Relaxed structures: R-3m KTbS2(10-14) on C2/m Ga2O3(100)

2 cells of KTbS2(10-14) on 4 of Ga2O3(100), with [1-210] along [021]; the film is strained by +4.8% and −3.5% in the plane and +0.1% along its normal. The learned potential PET-MAD placed the film on the substrate, for up to three pairs of terminations. DFT then relaxed up to 6 Å on each side of the interface, with the rest of the substrate held and the rest of the film rigid, and the same atoms of each slab alone.

The interface (64 Ga, 14 K, 96 O, 28 S and 14 Tb atoms), relaxed in r2SCAN+rVV10:
216
Lattice="6.0793 5.807 0 -6.0793 5.807 0 0 0 56" pbc="T T F"
O -4.562 7.026 6.742
O -1.522 7.026 6.742
O 1.518 7.026 6.742
O 4.557 7.026 6.742
O -4.56 4.522 6.76
O -1.52 4.522 6.76
O 1.52 4.522 6.76
O 4.559 4.522 6.76
Ga -3.042 5.777 7.019
Ga -0.002 5.777 7.019
Ga 3.038 5.777 7.019
Ga -0.002 11.584 7.019
Ga -1.52 2.866 7.62
Ga 1.519 2.866 7.62
Ga -1.52 8.673 7.62
Ga 1.519 8.673 7.62
O 0 2.854 8.682
O -3.04 8.661 8.682
O 0 8.661 8.682
O 3.039 8.661 8.682
O -3.04 5.8 8.91
O 0 5.8 8.91
O 3.04 5.8 8.91
O 0 11.607 8.91
Ga -4.559 5.769 9.924
Ga -1.52 5.769 9.924
Ga 1.52 5.769 9.924
Ga 4.559 5.769 9.924
Ga -3.042 2.958 10.63
Ga -0.002 2.958 10.63
Ga 3.038 2.958 10.63
Ga -0.002 8.765 10.63
O -1.521 1.573 10.835
O 1.519 1.573 10.835
O -1.522 4.153 10.765
O 1.518 4.153 10.765
O -1.521 7.38 10.835
O 1.519 7.38 10.835
O -1.522 9.96 10.765
O 1.518 9.96 10.765
O 0 0.141 12.742
O 0 2.749 12.654
O -3.04 5.948 12.742
O 0 5.948 12.742
O 3.04 5.948 12.742
O -3.04 8.556 12.654
O 0 8.556 12.654
O 3.04 8.556 12.654
Ga -4.559 7.16 12.822
Ga -1.52 7.16 12.822
Ga 1.52 7.16 12.822
Ga 4.559 7.16 12.822
Ga -3.04 4.341 13.63
Ga 0 4.341 13.63
Ga 3.04 4.341 13.63
Ga 0 10.148 13.63
O -1.52 4.299 14.668
O 1.52 4.299 14.668
O -1.52 10.106 14.668
O 1.52 10.106 14.668
O -1.52 1.485 14.752
O 1.52 1.485 14.752
O -1.52 7.292 14.752
O 1.52 7.292 14.752
Ga 0 1.442 15.791
Ga -3.04 7.249 15.791
Ga 0 7.249 15.791
Ga 3.04 7.249 15.791
Ga -4.559 4.431 16.599
Ga -1.52 4.431 16.599
Ga 1.52 4.431 16.599
Ga 4.559 4.431 16.599
O -3.04 5.643 16.678
O 0 5.643 16.678
O 3.04 5.643 16.678
O 0 11.45 16.678
O -3.04 3.035 16.767
O 0 3.035 16.767
O 3.04 3.035 16.767
O 0 8.842 16.767
O -1.52 4.206 18.595
O 1.52 4.206 18.595
O -1.52 10.013 18.595
O 1.52 10.013 18.595
O -1.52 1.599 18.683
O 1.52 1.599 18.683
O -1.52 7.405 18.683
O 1.52 7.405 18.683
Ga 0 2.811 18.763
Ga -3.04 8.618 18.763
Ga 0 8.618 18.763
Ga 3.04 8.618 18.763
Ga -4.559 5.799 19.571
Ga -1.52 5.799 19.571
Ga 1.52 5.799 19.571
Ga 4.559 5.799 19.571
O -3.04 5.756 20.61
O 0 5.756 20.61
O 3.04 5.756 20.61
O 0 11.563 20.61
O -3.04 2.943 20.693
O 0 2.943 20.693
O 3.04 2.943 20.693
O 0 8.749 20.693
Ga -1.52 2.9 21.732
Ga 1.52 2.9 21.732
Ga -1.52 8.707 21.732
Ga 1.52 8.707 21.732
Ga 0 0.081 22.54
Ga -3.04 5.888 22.54
Ga 0 5.888 22.54
Ga 3.04 5.888 22.54
O -4.559 7.1 22.62
O -1.52 7.1 22.62
O 1.52 7.1 22.62
O 4.559 7.1 22.62
O -4.559 4.492 22.708
O -1.52 4.492 22.708
O 1.52 4.492 22.708
O 4.559 4.492 22.708
O -3.05 5.673 24.545
O 0.001 5.658 24.52
O 3.041 5.65 24.523
O 0.013 11.482 24.538
O -3.047 3.095 24.601
O 0.017 3.062 24.606
O 3.033 3.069 24.634
O 0.006 8.892 24.575
Ga -1.509 4.268 24.702
Ga 1.519 4.269 24.712
Ga -1.515 10.077 24.712
Ga 1.512 10.104 24.72
Ga 0.005 7.279 25.413
Ga 3.034 7.272 25.405
Ga 0.059 1.464 25.5
Ga -3.084 7.265 25.507
O 1.521 7.247 26.44
O 4.555 7.239 26.415
O -1.507 7.257 26.439
O -1.497 4.369 26.634
O -4.556 7.228 26.604
O -4.591 4.393 26.683
O 1.512 4.392 26.658
O -1.495 10.176 26.656
Ga -3.026 4.38 27.653
Ga -0.001 4.36 27.725
Ga 3.05 4.367 27.671
Ga -0.018 10.183 27.773
Ga -1.54 1.497 28.267
Ga 1.531 7.236 28.337
Ga -1.512 7.296 28.298
O 3.047 6.019 28.533
O -0.027 2.708 28.564
O -2.942 5.992 28.561
O 0.007 5.997 28.634
O 0.032 8.498 28.581
O 3.028 8.555 28.585
O -0.103 0.187 28.713
Ga -4.541 7.233 28.654
O -3.015 8.589 28.654
K -3.861 3.825 31.131
S -4.264 6.954 31.102
K -0.805 6.661 31.372
S -1.174 9.775 31.401
Tb 2.232 3.827 31.488
Tb 5.189 6.609 31.542
S -0.661 3.613 31.64
S 2.368 6.582 31.598
S -0.881 0.877 34.195
S 2.149 3.79 34.157
Tb -0.683 3.646 34.321
K -3.682 6.528 34.294
Tb 2.35 6.566 34.347
K -0.65 9.435 34.391
S -3.484 3.485 34.527
S -0.437 6.387 34.538
S -0.648 3.608 37.098
S 2.391 6.512 37.098
K -0.428 0.547 37.29
Tb -3.465 3.452 37.29
K 2.611 3.45 37.29
Tb -0.426 6.355 37.29
S -3.246 6.196 37.481
S -0.207 9.1 37.481
S -3.495 3.424 40.047
S -0.456 6.328 40.047
K -0.236 3.267 40.238
Tb -3.273 6.171 40.238
K 2.804 6.17 40.238
Tb -0.233 9.075 40.238
S -0.014 0.205 40.429
S 3.026 3.109 40.429
S -3.303 6.144 42.995
S -0.263 9.047 42.995
Tb -0.041 0.18 43.186
K -3.083 3.083 43.187
Tb 2.999 3.084 43.186
K -0.043 5.986 43.187
S 0.178 2.925 43.377
S 3.218 5.828 43.377
S -0.04 0.159 45.943
S 3 3.062 45.943
Tb 0.213 2.881 46.137
K -2.88 5.825 46.136
Tb 3.252 5.785 46.137
K 0.16 8.729 46.136
S -2.631 2.749 46.224
S 0.408 5.653 46.224
Tb -2.725 2.814 48.851
S 0.129 2.94 48.868
Tb 0.314 5.718 48.851
S 3.169 5.843 48.868
S -2.377 5.457 49.239
K -5.703 5.652 49.231
S 0.662 8.36 49.239
K -2.664 8.555 49.231

The strained slab of R-3m KTbS2(10-14) alone (14 K, 28 S and 14 Tb atoms), relaxed in r2SCAN+rVV10:
56
Lattice="6.0793 5.807 0 -6.0793 5.807 0 0 0 32" pbc="T T F"
K -3.848 3.767 6.989
K -0.808 6.67 6.989
S -4.132 6.861 6.998
S -1.092 9.764 6.998
Tb -0.754 0.806 7.378
S -0.565 3.584 7.355
Tb 2.286 3.709 7.378
S 2.475 6.487 7.355
S -0.842 0.866 10.002
S 2.198 3.77 10.002
Tb -0.647 3.644 10.097
K -3.633 6.504 10.103
Tb 2.392 6.547 10.097
K -0.594 9.408 10.103
S -3.434 3.464 10.281
S -0.394 6.367 10.281
S -0.614 3.598 12.862
S 2.426 6.501 12.862
K -0.394 0.536 13.054
Tb -3.431 3.441 13.053
K 2.646 3.44 13.054
Tb -0.391 6.344 13.053
S -3.212 6.185 13.245
S -0.172 9.089 13.245
S -3.461 3.414 15.81
S -0.422 6.317 15.81
K -0.202 3.256 16.002
Tb -3.238 6.16 16.001
K 2.838 6.159 16.002
Tb -0.199 9.064 16.001
S 0.02 0.194 16.193
S 3.06 3.098 16.193
S -3.269 6.133 18.758
S -0.229 9.037 18.758
Tb -0.006 0.17 18.95
Tb 3.034 3.073 18.95
K -3.049 3.072 18.95
K -0.009 5.975 18.95
S 0.213 2.914 19.141
S 3.252 5.817 19.141
S -0.006 0.148 21.706
S 3.034 3.052 21.706
Tb 0.247 2.871 21.9
K -2.845 5.814 21.9
Tb 3.287 5.774 21.9
K 0.194 8.718 21.9
S -2.597 2.738 21.987
S 0.443 5.642 21.987
Tb -2.691 2.804 24.615
S 0.163 2.929 24.632
Tb 0.348 5.707 24.615
S 3.203 5.833 24.632
S -2.343 5.446 25.003
K -5.669 5.641 24.995
S 0.696 8.35 25.003
K -2.629 8.544 24.995
